Relaxed structures: MnPt on amorphous Al2O3

The learned potential PET-MAD made the oxide and the electrode by melting and quenching. DFT then relaxed the atoms toward forces of 0.1 eV/Å.

A periodic stack of oxide and electrode (Al58Mn45O87Pt45), relaxed in r2SCAN:
235
Lattice="10.5 0 0 0 10.5 0 0 0 28.3095" pbc="T T T"
O 4.145 10.088 0.101
O 8.589 2.262 0.241
O 0.601 6.504 0.18
Al 1.326 2.903 0.313
O 6.15 6.574 0.337
O 8.623 8.22 0.348
Al 8.069 9.981 0.44
O 2.976 2.273 0.646
O 8.822 5.723 0.583
Al 4.385 1.133 0.797
O 10.478 3.825 1.088
Al 4.912 5.573 1.117
O 0.599 1.148 1.204
Al 7.272 7.525 1.27
O 3.28 6.141 1.437
O 1.917 8.812 1.395
O 6.683 9.137 1.533
Al 10.283 5.512 1.656
O 8.265 0.404 1.998
Al 8.83 2.091 1.998
O 5.417 1.1 2.257
O 5.564 4.828 2.544
O 7.544 3.189 2.613
O 7.151 6.762 2.848
Al 6.606 10.313 2.846
Al 0.607 0.831 2.921
O 0.921 6.134 2.889
Al 2.627 6.347 3.047
Al 1.849 9.166 3.026
Al 7.475 4.946 3.129
Al 6.139 2.321 3.323
O 9.224 5.29 3.259
O 10.051 2.149 3.393
O 2.272 0.369 3.487
O 0.124 9.661 3.479
O 2.651 7.893 3.934
O 3.188 5.033 4.089
O 5.713 9.186 4.081
O 6.981 1.029 4.224
Al 5.024 4.815 4.243
Al 6.505 7.572 4.271
O 4.901 3.017 4.373
Al 10.401 5.995 4.374
O 6.893 4.616 4.81
O 5.2 6.509 4.925
Al 10.353 2.837 5.051
O 0.569 4.548 5.237
O 7.89 7.853 5.238
Al 10.297 9.216 5.182
Al 2.273 0.626 5.293
O 0.302 7.472 5.292
O 1.261 1.969 5.485
Al 2.331 4.706 5.635
Al 2.209 7.964 5.716
Al 5.042 9.804 5.662
O 3.993 0.771 5.768
O 8.777 2.601 5.827
O 1.491 9.608 5.827
Al 7.637 1.071 5.894
Al 4.671 2.423 6.039
O 9.022 10.146 6.004
Al 7.492 3.787 6.272
O 2.694 6.334 6.346
O 3.996 8.508 6.301
O 6.372 2.409 6.546
O 3.482 3.682 6.524
Al 4.448 6.802 6.526
O 6.533 10.183 6.514
Al 7.793 8.933 6.586
O 7.967 4.855 7.57
O 5.427 5.968 7.69
O 7.482 7.867 7.914
Mn 3.192 4.054 8.424
Al 7.1 6.207 8.454
Mn 8.999 4.31 9.124
Pt 8.819 0.455 9.229
Mn 4.614 4.967 9.157
Pt 0.077 2.419 9.341
Mn 8.114 8.614 9.534
Pt 5.422 2.585 9.636
Pt 2.717 2.127 9.722
Pt 1.407 4.84 9.864
Pt 9.72 6.641 9.878
Mn 8.085 2.809 10.345
Pt 1.707 7.492 10.431
Mn 4.44 0.44 10.507
Pt 1.995 10.165 10.548
Pt 4.282 8.441 10.604
Mn 7.995 5.071 10.779
Mn 3.534 5.879 10.776
Pt 6.005 6.461 10.819
Pt 6.821 0.739 10.945
Mn 6.903 8.779 10.907
Pt 10.008 9.168 10.941
Mn 3.917 3.772 11.344
Mn 9.615 1.26 11.513
Mn 6.21 3.929 11.479
Mn 1.015 1.872 11.57
Pt 10.025 4.001 11.713
Mn 3.685 1.264 12.005
Mn 8.399 7.17 11.978
Pt 1.834 5.202 12.648
Mn 2.946 7.526 12.7
Mn 2.988 9.375 12.665
Pt 5.471 9.888 12.805
Pt 8.256 9.854 12.929
Pt 0.407 7.594 13.009
Pt 7.73 2.327 13.07
Pt 0.688 10.354 13.127
Pt 4.723 5.618 13.188
Mn 6.652 7.567 13.201
Pt 7.581 5.02 13.354
Pt 2.462 2.839 13.51
Pt 5.11 2.796 13.454
Mn 10.01 5.396 13.729
Pt 10.32 2.368 13.834
Mn 8.609 7.198 14.287
Pt 3.451 0.475 14.524
Mn 6.274 0.855 14.681
Pt 4.551 8.242 14.659
Mn 9.798 9.153 14.933
Mn 8.521 0.743 15.041
Pt 2.657 6.338 14.956
Mn 1.686 8.948 15.038
Pt 7.127 8.999 15.444
Pt 6.437 6.279 15.488
Mn 0.277 6.953 15.502
Mn 0.611 0.544 15.571
Pt 6.978 3.364 15.599
Pt 0.809 4.462 15.589
Mn 8.917 5.485 15.78
Pt 4.337 4.401 15.858
Pt 2.401 2.334 16.141
Mn 4.956 1.961 16.261
Pt 9.562 2.585 16.433
Mn 4.915 10.126 16.402
Mn 2.436 10.352 16.734
Mn 9.053 7.895 16.756
Mn 6.877 0.783 16.851
Mn 9.419 10.465 16.949
Pt 3.254 7.953 16.983
Mn 0.74 8.622 17.213
Mn 2.494 5.459 17.429
Mn 5.98 4.86 17.65
Mn 0.707 1.144 17.72
Mn 0.162 6.071 17.66
Mn 6.316 2.844 18.037
Pt 8.475 4.487 18.069
Pt 7.235 6.926 18.134
Mn 3.525 3.339 18.167
Pt 0.946 3.659 18.253
Mn 4.441 0.955 18.353
Pt 5.273 9.073 18.633
Pt 7.838 9.517 18.64
Pt 8.396 1.636 18.688
Mn 1.842 6.924 18.807
Mn 9.701 7.55 18.831
Pt 4.524 6.45 18.916
Pt 2.646 9.57 19.05
Pt 10.483 9.939 19.291
Mn 4.77 3.913 19.368
Mn 5.919 1.313 19.542
Pt 2.294 1.638 19.478
Al 6.698 6.223 20.356
O 1.794 6.389 20.598
O 9.51 7.612 20.919
O 4.269 4.123 21.246
Al 3.283 5.647 21.326
O 6.615 7.752 21.336
O 5.757 1.627 21.373
O 7.363 5.21 21.595
Al 0.434 6.834 21.611
Al 8.229 8.255 21.968
Al 5.026 2.979 22.346
O 10.303 5.321 22.403
O 3.846 7.082 22.358
O 7.888 9.885 22.36
Al 6.51 0.391 22.462
Al 5.312 8.034 22.484
Al 8.581 5.218 22.786
O 2.401 5.152 22.898
O 5.052 9.774 22.854
O 1.042 7.702 23.039
O 4.008 1.911 23.477
O 8.673 7.171 23.529
O 6.697 1.659 23.668
Al 0.891 4.778 23.716
Al 2.545 6.795 23.729
O 5.444 3.974 23.824
O 8.68 3.92 23.916
O 6.08 7.237 23.856
Al 3.939 10.448 24.083
Al 5.439 5.636 24.402
O 1.113 3.202 24.531
Al 10.258 7.435 24.527
O 2.277 0.594 24.584
Al 2.645 2.327 24.622
Al 7.952 2.513 24.563
O 3.111 8.755 24.832
Al 5.337 2.264 24.94
O 0.993 6.151 24.881
O 3.857 6.244 24.975
O 0.005 9.222 25.023
O 9.3 1.465 25.203
Al 7.381 7.526 25.165
O 5.034 0.445 25.386
O 7.636 9.394 25.362
Al 1.659 9.68 25.386
O 6.638 5.859 25.733
Al 9.148 10.218 25.708
Al 10.427 2.765 25.837
O 6.805 2.576 25.917
O 3.787 2.857 25.854
Al 4.058 7.673 25.968
O 9.087 7.198 26.055
O 5.627 8.287 26.318
Al 6.158 9.95 26.311
O 9.691 4.079 26.605
O 0.873 1.964 27.101
O 1.665 9.832 27.142
Al 6.312 5.354 27.338
O 3.046 7.474 27.403
O 9.473 10.284 27.468
O 6.947 0.335 27.611
Al 3.792 3.313 27.6
Al 6.945 2.248 27.673
O 2.199 4.309 27.81
O 4.654 4.871 27.806
Al 9.532 6.98 27.756
Al 0.508 0.43 27.922
O 7.19 4.057 27.962
O 5.233 2.285 28.09
Al 8.955 4.005 28.151
Al 2.267 6.035 28.166
Al 2.814 9.049 28.286

A periodic stack of oxide and electrode (Al58Mn45O87Pt45), relaxed in r2SCAN:
235
Lattice="10.5 0 0 0 10.5 0 0 0 27.482" pbc="T T T"
O 9.852 1.067 0.005
O 7.107 2.666 0.219
O 2.321 1.904 0.293
O 6.755 7.698 0.474
O 2.147 9.941 0.541
Al 8.184 1.363 0.813
Al 2.088 8.061 0.758
Al 0.245 10.073 0.887
O 5.042 3.72 1.118
Al 6.862 4.357 1.107
O 3.99 8.106 1.062
O 0.181 3.269 1.244
Al 1.308 4.74 1.307
O 2.121 6.469 1.585
O 0.457 8.408 1.646
Al 2.361 0.9 1.694
O 10.316 5.475 2.09
Al 7.106 7.354 2.239
O 6.489 5.723 2.301
O 0.776 0.577 2.355
O 8.555 0.794 2.373
O 7.864 3.773 2.451
Al 9.606 3.891 2.512
Al 4.049 3.392 2.555
O 2.541 4.307 2.626
Al 10.404 7.114 2.723
O 3.594 1.607 2.815
Al 4.346 8.242 2.786
O 8.669 7.43 3.111
O 6.057 8.543 3.095
Al 2.524 5.979 3.228
Al 9.905 0.997 3.446
O 3.99 6.776 3.737
O 3.462 9.464 3.722
O 9.932 2.774 3.856
O 5.026 3.886 3.945
Al 6.878 4.628 3.876
O 1.144 6.743 4.043
Al 3.978 0.634 4.251
O 8.834 5.162 4.58
O 5.735 0.49 4.657
Al 6.258 9.275 4.767
O 9.923 10.457 4.798
O 6.643 6.215 4.876
Al 8.349 6.909 4.913
O 7.263 3.218 5.074
Al 9.015 3.524 5.2
O 2.478 3.24 5.268
Al 4.992 6.609 5.295
O 7.729 8.669 5.402
Al 4.072 3.829 5.534
Al 3.254 9.003 5.619
O 4.941 8.378 5.654
O 3.203 0.263 5.815
Al 6.374 1.851 5.764
Al 0.9 6.704 5.847
O 9.839 7.562 5.816
Al 9.329 9.308 5.906
O 4.253 5.393 6.211
O 4.765 2.37 6.348
Al 1.167 3.409 6.431
O 2.257 7.801 6.409
O 9.909 2.747 6.493
O 0.851 5.115 6.469
O 7.46 1.16 6.86
Al 3.45 1.399 7.234
Al 9.077 1.411 7.415
O 9.574 10.145 7.446
O 1.827 2.129 7.51
Mn 2.784 7.504 8.422
Pt 3.809 10.255 9.031
Mn 1.353 1.475 9.206
Mn 9.507 9.962 9.316
Pt 7.992 4.639 9.422
Pt 6.352 0.452 9.523
Pt 2.842 4.778 9.46
Pt 1.444 9.296 9.546
Pt 4.142 2.463 9.671
Mn 5.315 4.781 9.695
Pt 6.669 6.882 9.712
Mn 4.066 6.993 9.731
Pt 9.351 2.042 9.765
Pt 9.387 6.958 9.87
Mn 7.979 9.112 9.906
Mn 1.336 6.856 9.992
Pt 0.174 4.51 10.102
Mn 1.807 2.681 10.487
Pt 6.624 2.771 10.749
Pt 5.357 8.858 10.823
Pt 0.429 0.427 11.384
Mn 4.799 4.876 11.471
Pt 3.132 0.669 11.576
Mn 8.782 3.78 11.567
Pt 2.856 8.128 11.635
Pt 8.212 0.219 11.694
Mn 0.265 8.322 11.672
Mn 5.737 0.655 12.029
Pt 2.026 5.479 11.967
Pt 7.14 5.545 12.159
Mn 9.807 5.742 12.203
Pt 8.402 7.985 12.275
Mn 10.159 2.684 12.633
Pt 5.001 7.08 12.893
Pt 4.931 2.878 13.046
Pt 2.161 2.966 12.959
Mn 6.466 9.421 13.016
Pt 7.56 2.273 13.272
Mn 0.969 7.374 13.265
Mn 1.86 9.77 13.321
Mn 4.197 9.716 13.387
Pt 9.847 0.407 13.755
Mn 8.743 4.435 13.835
Mn 0.472 4.703 13.902
Mn 3.471 1.173 14.115
Pt 3.539 5.161 14.134
Mn 3.037 7.841 14.336
Mn 6.343 4.568 14.416
Mn 7.022 6.739 14.386
Pt 9.485 6.718 14.718
Mn 10.14 2.666 14.831
Pt 5.926 0.733 14.869
Mn 1.427 1.046 14.881
Pt 8.147 9.213 14.892
Pt 5.507 8.588 15.287
Pt 0.525 8.942 15.277
Mn 2.999 9.756 15.576
Pt 1.849 3.45 15.715
Pt 7.849 2.749 15.84
Mn 5.294 6.117 15.751
Pt 1.527 6.257 15.81
Pt 4.628 3.618 15.958
Mn 9.933 4.536 16.141
Mn 7.798 5.287 16.104
Mn 3.65 1.392 16.407
Pt 9.62 0.559 16.475
Mn 7.598 7.389 16.541
Mn 3.386 7.853 16.684
Mn 1.66 1.1 16.962
Mn 7.138 10.157 17.093
Mn 9.924 6.765 17.344
Pt 5.882 1.907 17.545
Mn 1.416 8.192 17.503
Pt 4.657 9.954 17.541
Mn 5.937 4.841 17.723
Mn 9.133 8.84 17.665
Pt 3.468 5.53 17.758
Pt 10.395 2.64 17.926
Mn 0.921 4.909 17.982
Pt 5.505 7.364 17.951
Pt 2.639 3.019 18.258
Mn 8.014 0.806 18.421
Pt 7.941 3.461 18.557
Pt 0.589 10.19 18.579
Pt 7.813 6.124 18.767
Mn 1.636 6.872 18.813
Mn 7.526 8.695 18.778
Mn 4.918 3.707 18.973
Mn 9.976 4.943 19.302
Al 3.761 0.098 19.706
Pt 10.027 7.476 19.798
O 2.128 10.187 20.232
O 7.495 0.993 20.447
O 4.429 1.686 20.43
O 7.54 8.823 20.615
Al 8.814 2.528 20.8
O 4.83 4.195 20.823
O 9.922 1.078 20.951
O 10.016 3.958 20.985
O 4.888 9.87 20.975
Al 8.709 10.172 21.024
Al 5.856 0.888 21.161
O 1.915 2.192 21.216
Al 7.462 7.093 21.248
Al 1.098 0.612 21.294
Al 3.554 2.976 21.361
O 10.094 8.974 21.429
O 5.559 7.111 21.521
Al 0.994 3.57 21.788
O 7.298 5.304 21.938
Al 5.534 5.381 21.891
O 2.427 4.561 21.958
Al 4.74 8.559 22.102
O 8.364 2.685 22.615
O 6.093 1.455 22.773
O 8.341 10.197 22.817
O 8.067 7.569 22.939
Al 9.403 8.723 23.029
O 1.089 0.217 23.076
Al 8.256 4.401 23.121
O 3.234 8.693 23.088
O 3.916 2.893 23.16
O 0.659 2.981 23.452
Al 3.277 4.505 23.494
Al 7.76 1.204 23.635
O 4.831 5.359 23.564
O 5.61 8.993 23.593
Al 1.727 9.24 23.818
O 9.637 5.109 23.988
Al 0.396 1.409 24.227
Al 5.107 2.006 24.217
Al 6.989 8.142 24.222
O 0.238 8.316 24.177
Al 0.516 4.273 24.635
Al 4.157 9.471 24.619
O 7.347 4.397 24.667
O 2.128 5.083 24.705
O 4.031 0.746 24.824
O 9.276 0.938 24.772
O 6.602 1.161 25.08
Al 5.734 5.146 25.179
O 6.54 6.812 25.306
O 8.077 8.817 25.434
O 2.483 9.541 25.378
O 5.062 3.443 25.598
O 1.356 1.589 25.654
Al 8.732 4.816 25.799
Al 0.132 7.791 25.919
O 10.11 3.667 26.043
O 5.135 9.08 26.128
O 9.397 6.558 26.203
Al 8.937 10.328 26.169
Al 2.814 0.702 26.345
Al 2.632 5.732 26.338
Al 6.014 0.131 26.418
O 4.37 6.151 26.397
Al 7.757 7.119 26.599
O 1.693 7.254 26.612
O 10.212 9.243 26.805
O 7.53 5.248 27.15
O 4.729 1.041 27.238
Al 0.665 2.536 27.155
Al 5.36 2.678 27.199
O 1.888 4.448 27.189
Al 5.074 7.645 27.181
O 7.532 0.031 27.297

A periodic stack of oxide and electrode (Al58Mn45O87Pt45), relaxed in r2SCAN:
235
Lattice="10.5 0 0 0 10.5 0 0 0 27.7856" pbc="T T T"
O 8.526 8.419 0.078
O 0.821 0.755 0.224
O 6.288 0.117 0.305
O 5.937 7.46 0.438
O 8.497 1.995 0.457
Al 6.688 5.898 0.6
Al 6.841 8.928 0.661
Al 9.63 7.165 0.758
Al 10.022 1.49 1.124
Al 3.672 6.036 1.242
Al 2.344 1.38 1.269
O 5.214 5.02 1.333
O 8.254 6.259 1.538
Al 2.075 8.642 1.493
Al 7.332 0.936 1.699
O 0.629 7.527 1.737
O 3.433 2.643 2.019
O 2.382 5.146 2.105
O 6.258 2.182 2.209
O 3.444 7.633 2.166
O 2.432 10.296 2.212
O 0.843 2.088 2.307
O 7.115 9.596 2.328
Al 5.105 3.43 2.358
O 9.106 0.79 2.5
Al 1.213 6.088 3.08
Al 8.386 5.844 3.229
Al 2.605 3.569 3.298
O 10.095 5.423 3.416
Al 10.338 1.312 3.642
O 7.324 4.574 3.729
O 4.283 4.147 3.819
Al 7.047 8.827 3.891
Al 2.475 0.214 3.951
O 8.276 7.474 4.035
Al 3.741 7.805 3.984
O 1.851 7.312 4.229
O 5.602 7.819 4.174
O 2.775 1.895 4.449
O 1.623 4.544 4.415
O 0.759 10.499 4.463
O 3.53 9.499 4.646
O 9.873 2.599 4.668
Al 10.427 4.31 4.911
O 7.15 10.05 5.241
O 5.541 2.201 5.434
Al 7.39 4.268 5.446
Al 4.274 4.906 5.365
O 3.888 6.625 5.444
O 8.942 5.291 5.703
Al 8.818 7.076 5.7
Al 3.873 2.101 5.852
Al 5.622 7.106 5.886
Al 6.855 1.239 5.964
O 5.935 5.236 5.988
Al 1.509 7.334 5.981
O 10.273 8.021 5.983
Al 0.388 9.753 6.103
O 7.94 2.687 6.279
Al 9.716 2.263 6.521
O 7.317 7.583 6.456
Al 3.62 9.589 6.496
O 0.356 3.619 6.609
O 3.488 3.809 6.58
O 1.955 8.952 6.629
O 10.01 0.57 6.782
O 5.098 8.654 6.783
O 3.624 0.756 6.9
Al 6.805 9.218 6.993
O 1.634 5.985 7.104
Al 1.801 4.179 7.417
O 6.862 0.389 7.521
Mn 4.836 4.171 8.254
Pt 7.109 3.013 8.84
Pt 4.615 1.702 9.004
Pt 6.771 5.765 8.976
Mn 1.714 6.37 8.992
Pt 4.242 6.514 9.211
Pt 8.137 8.338 9.184
Mn 7.002 0.43 9.386
Pt 1.927 2.596 9.399
Pt 9.418 5.71 9.363
Pt 9.691 0.191 9.528
Pt 4.456 9.535 9.572
Pt 9.762 2.947 9.668
Pt 0.29 8.176 9.836
Mn 4.007 4.033 9.937
Mn 1.274 4.858 10.004
Pt 1.802 10.391 10.249
Mn 5.92 7.813 10.601
Mn 2.694 7.936 10.673
Mn 5.803 2.876 10.838
Mn 7.689 4.279 10.915
Mn 8.072 1.599 10.974
Mn 7.818 6.569 11.06
Mn 7.936 9.819 11.058
Mn 5.551 5.533 11.237
Pt 3.361 1.652 11.506
Mn 3.109 5.982 11.451
Pt 5.811 0.377 11.634
Pt 10.452 6.154 11.711
Mn 0.766 1.753 11.807
Mn 3.703 9.572 11.995
Pt 10.113 10.014 12.196
Mn 1.506 8.231 12.312
Pt 9.613 3.576 12.416
Pt 1.786 3.993 12.429
Mn 4.869 7.714 12.464
Pt 4.45 3.713 12.729
Pt 7.282 8.268 12.818
Mn 2.019 10.47 12.899
Pt 7.036 2.948 13.016
Pt 7.39 5.583 13.261
Pt 7.859 0.381 13.448
Mn 4.073 5.961 13.522
Pt 9.676 7.728 13.719
Mn 4.523 1.388 13.768
Mn 2.31 2.027 13.832
Pt 1.613 6.273 13.801
Mn 10.289 1.525 13.863
Mn 3.022 8.359 14.039
Pt 5.299 9.607 14.183
Mn 9.736 5.317 14.283
Mn 0.728 3.58 14.788
Pt 0.6 9.665 14.779
Mn 3.007 4.065 14.908
Pt 5.79 7.05 14.93
Pt 8.684 3.165 15.161
Pt 5.648 4.348 15.15
Mn 7.707 8.784 15.31
Pt 3.115 0.034 15.43
Pt 6.456 1.549 15.502
Mn 4.037 2.436 15.632
Mn 8.276 6.507 15.597
Mn 1.095 1.456 15.675
Mn 0.299 6.763 15.838
Pt 8.985 0.477 15.978
Pt 3.256 6.299 15.964
Mn 9.606 8.449 16.393
Mn 9.917 4.937 16.565
Mn 4.595 8.52 16.64
Mn 6.41 9.81 16.58
Mn 1.764 4.314 16.662
Pt 2.004 8.494 16.752
Mn 6.64 7.348 17.224
Pt 7.418 4.728 17.326
Pt 0.039 2.704 17.431
Mn 8.025 2.396 17.513
Mn 5.088 5.578 17.452
Pt 5.35 2.995 17.647
Pt 0.658 0 17.738
Pt 2.674 2.24 17.695
Mn 4.138 0.205 17.81
Pt 1.13 6.253 18.057
Pt 8.983 6.748 18.125
Pt 8.209 9.279 18.336
Pt 6.446 0.767 18.628
Mn 9.123 1.067 18.586
Pt 3.67 7.344 18.647
Mn 5.672 8.89 18.592
Mn 2.848 9.796 18.74
Mn 6.085 6.358 19.024
O 9.55 0.999 20.474
O 2.519 9.845 20.653
Al 8.521 9.953 20.697
Al 8.136 2.205 20.772
O 10.2 9.126 20.782
O 6.708 6.168 20.856
O 3.09 6.667 20.86
O 6.871 3.494 20.964
Al 0.817 0.02 21.074
O 1.378 1.844 21.113
O 5.256 8.902 21.147
O 4.725 1.429 21.152
Al 3.431 8.369 21.248
O 3.643 3.652 21.289
O 7.348 0.675 21.455
Al 3.066 1.913 21.538
O 9.214 3.465 21.481
Al 5.327 3.08 21.573
Al 5.708 0.077 21.709
Al 7.91 4.901 21.696
Al 6.485 7.688 21.712
Al 2.901 5.196 21.776
O 9.339 6.088 21.804
Al 9.642 7.826 21.795
O 8.011 8.564 21.803
Al 0.36 3.089 21.938
O 1.205 4.702 22.143
O 0.908 10.193 22.847
O 3.163 8.196 23.018
Al 0.096 5.787 23.067
O 0.366 7.545 23.078
O 3.022 1.462 23.257
O 5.391 2.982 23.338
O 3.709 5.451 23.34
O 5.41 0.045 23.417
O 7.451 5.062 23.374
O 5.942 7.466 23.372
O 0.388 2.463 23.582
Al 1.587 8.644 23.84
Al 1.475 0.929 24.001
Al 4.265 7.068 24.036
Al 4.573 1.556 24.194
Al 4.705 4.303 24.357
Al 6.885 6.302 24.411
O 10.438 5.118 24.68
Al 5.577 9.608 24.951
O 2.014 9.925 25.034
O 5.367 5.729 25.133
O 3.865 3.029 25.223
Al 0.254 3.295 25.182
O 1.962 7.181 25.255
O 8.302 6.857 25.367
O 4.424 8.282 25.408
O 7.128 9.29 25.558
O 4.827 0.55 25.668
O 1.255 1.698 25.674
O 10.122 9.394 25.942
O 9.21 3.484 26.034
Al 8.602 8.589 26.042
Al 9.087 5.361 26.059
O 1.586 4.087 26.337
Al 2.63 2.641 26.352
Al 1.448 5.869 26.417
Al 3.049 7.975 26.441
Al 1.043 10.209 26.53
O 6.186 2.641 26.832
Al 7.789 3.14 27.078
Al 5.238 1.268 27.204
O 7.628 4.951 27.195
O 10.312 6.169 27.181
O 2.925 6.435 27.441
O 2.185 9.049 27.547
O 3.395 1.601 27.569

A periodic stack of oxide and electrode (Al58Mn45O87Pt45), relaxed in r2SCAN:
235
Lattice="10.5 0 0 0 10.5 0 0 0 27.4017" pbc="T T T"
O 7.71 2.896 0.107
O 8.616 5.515 0.143
O 8.01 0.15 0.275
O 5.047 3.156 0.538
Al 4.613 4.947 0.459
O 5.609 6.325 0.725
Al 7.375 6.752 0.713
O 2.896 5.014 0.929
O 4.192 0.558 1.125
O 3.423 8.293 1.118
O 0.373 6.08 1.316
Al 1.767 7.379 1.264
Al 2.578 9.952 1.301
Al 0.457 1.828 1.381
Al 6.589 2.977 1.508
O 6.83 8.271 1.642
O 1.288 3.24 1.872
Al 5.063 7.848 1.858
O 1.121 8.929 1.947
Al 8.211 0.45 1.966
O 1.81 0.87 2.076
O 6.665 1.331 2.305
O 9.541 1.584 2.39
Al 1.797 4.858 2.45
O 8.047 6.343 2.437
Al 5.079 0.585 2.645
O 6.322 4.237 2.618
O 8.888 9.546 2.686
Al 9.773 6.029 2.773
O 2.262 6.587 2.836
Al 2.408 2.262 3.128
Al 8 8.074 3.064
O 5.046 9.383 3.054
O 4.903 6.759 3.38
O 2.953 3.938 3.548
Al 0.11 9.05 3.46
O 4.055 1.578 3.697
O 0.26 4.878 3.661
O 9.726 7.519 3.731
Al 6.171 5.467 3.834
Al 9.962 1.526 4.133
Al 3.161 7.039 4.272
O 1.167 2.011 4.414
O 7.175 8.132 4.677
Al 5.587 8.959 4.711
O 10.22 10.347 4.67
O 1.527 8.388 4.77
O 8.515 1.969 4.915
Al 3.531 4.34 5.149
O 7.494 5.512 5.143
O 5.166 4.838 5.236
O 5.829 0.161 5.265
O 4.039 8.283 5.328
Al 0.663 4.929 5.377
O 2.392 5.694 5.4
Al 4.505 1.469 5.477
Al 7.216 1.267 5.814
O 3.026 0.451 5.912
Al 8.286 7.027 5.902
Al 2.683 9.248 5.934
O 5.983 2.518 6.029
Al 1.686 1.848 6.132
O 3.29 2.877 6.142
O 10.155 6.156 6.098
Al 0.511 7.687 6.176
Al 6.589 4.288 6.3
O 0.503 3.442 6.385
O 9.459 8.48 6.395
Al 9.649 10.231 6.401
O 8.125 0.35 6.982
O 0.591 0.663 6.995
O 1.754 8.437 7.217
O 8.085 3.88 7.319
Al 9.76 3.419 7.679
Pt 6.891 6.995 8.049
Mn 3.536 2.94 8.183
Pt 5.265 4.875 8.649
Mn 1.377 0.824 8.727
Pt 5.244 10.128 8.762
Mn 7.798 4.891 8.928
Pt 4.486 7.499 8.93
Mn 2.111 8.397 9.048
Pt 2.701 5.357 9.131
Pt 7.784 0.41 9.209
Mn 1.669 3.098 9.213
Mn 3.425 1.125 9.405
Pt 5.726 2.27 9.397
Pt 0.08 5.026 9.374
Pt 10.062 9.544 9.714
Pt 9.912 1.956 9.769
Pt 8.867 7.077 9.765
Mn 0.914 7.29 9.947
Pt 6.575 8.407 10.447
Mn 3.569 3.219 10.546
Mn 8.692 4.032 10.533
Mn 3.868 9.322 10.585
Mn 1.867 10.133 10.586
Mn 6.41 4.562 10.88
Mn 7.722 2.153 10.964
Mn 1.575 2.028 11.074
Pt 3.133 6.922 11.269
Mn 1.813 4.46 11.389
Mn 7.164 6.234 11.592
Mn 7.907 10.389 11.572
Pt 3.592 0.958 11.922
Mn 8.875 8.681 11.902
Pt 9.794 5.872 12.108
Pt 0.822 8.352 12.079
Pt 10.387 0.433 12.23
Mn 10.328 2.981 12.175
Pt 4.274 4.842 12.423
Pt 5.807 2.36 12.547
Mn 5.4 7.249 12.54
Pt 5.788 9.929 12.46
Pt 7.967 4.009 12.89
Pt 3.246 8.969 13.075
Mn 8.266 1.534 13.28
Pt 2.154 2.827 13.377
Pt 1.622 6.159 13.448
Pt 7.528 7.78 13.838
Mn 0.053 4.303 14.032
Mn 8.779 9.891 14.075
Mn 10.032 7.562 14.154
Mn 4.292 0.746 14.314
Mn 10.376 2.059 14.289
Pt 6.159 5.463 14.308
Pt 1.617 0.293 14.388
Mn 6.599 0.531 14.603
Mn 8.761 5.651 14.627
Pt 4.458 3.274 14.736
Pt 3.835 6.569 14.787
Pt 5.249 8.815 14.829
Pt 7.096 3.069 15.253
Pt 1.695 8.237 15.307
Pt 2.116 4.369 15.56
Mn 10.059 9.487 15.638
Mn 0.13 6.018 15.791
Mn 9.467 3.903 15.925
Pt 8.806 1.183 15.963
Mn 2.963 1.661 16.025
Mn 8.79 7.41 16.097
Mn 7.347 9.497 16.053
Mn 3.626 9.99 16.134
Mn 5.234 1.415 16.264
Mn 6.516 7.196 16.273
Mn 4.568 5.214 16.716
Mn 7.454 5.157 16.795
Mn 2.713 6.734 17.021
Pt 0.737 2.512 17.133
Pt 1.381 10.285 17.313
Mn 9.103 9.86 17.731
Pt 5.974 3.318 17.819
Pt 3.296 3.367 17.836
Mn 9.172 5.571 17.758
Pt 0.262 7.775 17.787
Mn 3.015 8.363 17.843
Pt 5.387 8.824 17.817
Pt 6.834 0.624 18.023
Pt 1.205 5.117 17.979
Mn 5.565 6.185 17.959
Pt 8.582 2.924 18.102
Pt 3.916 0.697 18.267
Pt 7.852 7.833 18.348
Mn 10.01 0.799 18.488
O 9.329 5.62 19.619
O 10.367 0.397 20.315
Al 10.306 7.06 20.295
O 2.76 0.401 20.418
Al 8.815 4.261 20.582
O 1.242 8.179 20.822
Al 1.297 9.949 20.754
O 7.64 1.427 20.932
O 7.071 4.039 20.908
O 8.978 7.93 21.069
O 10.037 3.092 21.177
Al 9.314 1.43 21.254
O 0.855 5.791 21.299
O 4.713 2.718 21.361
Al 3.281 1.669 21.456
Al 6.446 2.481 21.553
O 6.287 7.02 21.766
O 2.368 3.175 21.864
Al 0.86 4.095 21.883
Al 6.99 5.402 22.052
Al 1.946 7.022 22.121
O 8.741 5.248 22.234
Al 7.711 8.114 22.228
O 3.481 8.192 22.34
Al 3.945 4.064 22.407
O 3.364 5.775 22.383
O 1.404 10.235 22.587
Al 4.742 6.956 22.726
O 5.615 4.801 22.933
O 7.048 9.547 22.875
O 3.816 0.758 22.979
O 9.31 0.872 22.968
Al 3.038 9.684 23.116
O 6.417 1.834 23.319
O 0.388 4.457 23.522
Al 7.617 0.492 23.564
Al 9.753 6.022 23.604
O 8.189 7.166 23.724
O 0.84 7.26 23.683
Al 0.305 0.458 23.769
Al 4.789 1.766 24.085
O 4.134 3.391 24.1
O 5.331 6.805 24.419
O 0.904 1.892 24.669
Al 5.098 4.923 24.748
O 2.957 9.034 24.771
Al 0.093 3.528 24.961
Al 7.062 6.832 25.063
Al 1.261 8.296 25.157
O 0.479 9.928 25.177
O 7.816 0.328 25.327
O 9.427 5.544 25.301
O 8.992 2.938 25.44
O 6.74 5.044 25.518
O 4.517 1.035 25.675
Al 3.951 9.787 26.06
Al 1.289 0.947 26.184
O 3.982 4.858 26.159
Al 8.165 4.307 26.293
O 0.824 4.416 26.368
O 7.612 7.763 26.486
O 5.48 9.244 26.505
Al 8.577 1.518 26.569
Al 7.171 9.538 26.552
O 1.045 7.343 26.668
O 2.505 2.363 26.842
Al 2.453 4.135 26.832
Al 10.345 5.918 26.89
O 2.416 10.255 26.932
O 10.381 1.387 27.188
Al 4.118 1.79 27.263
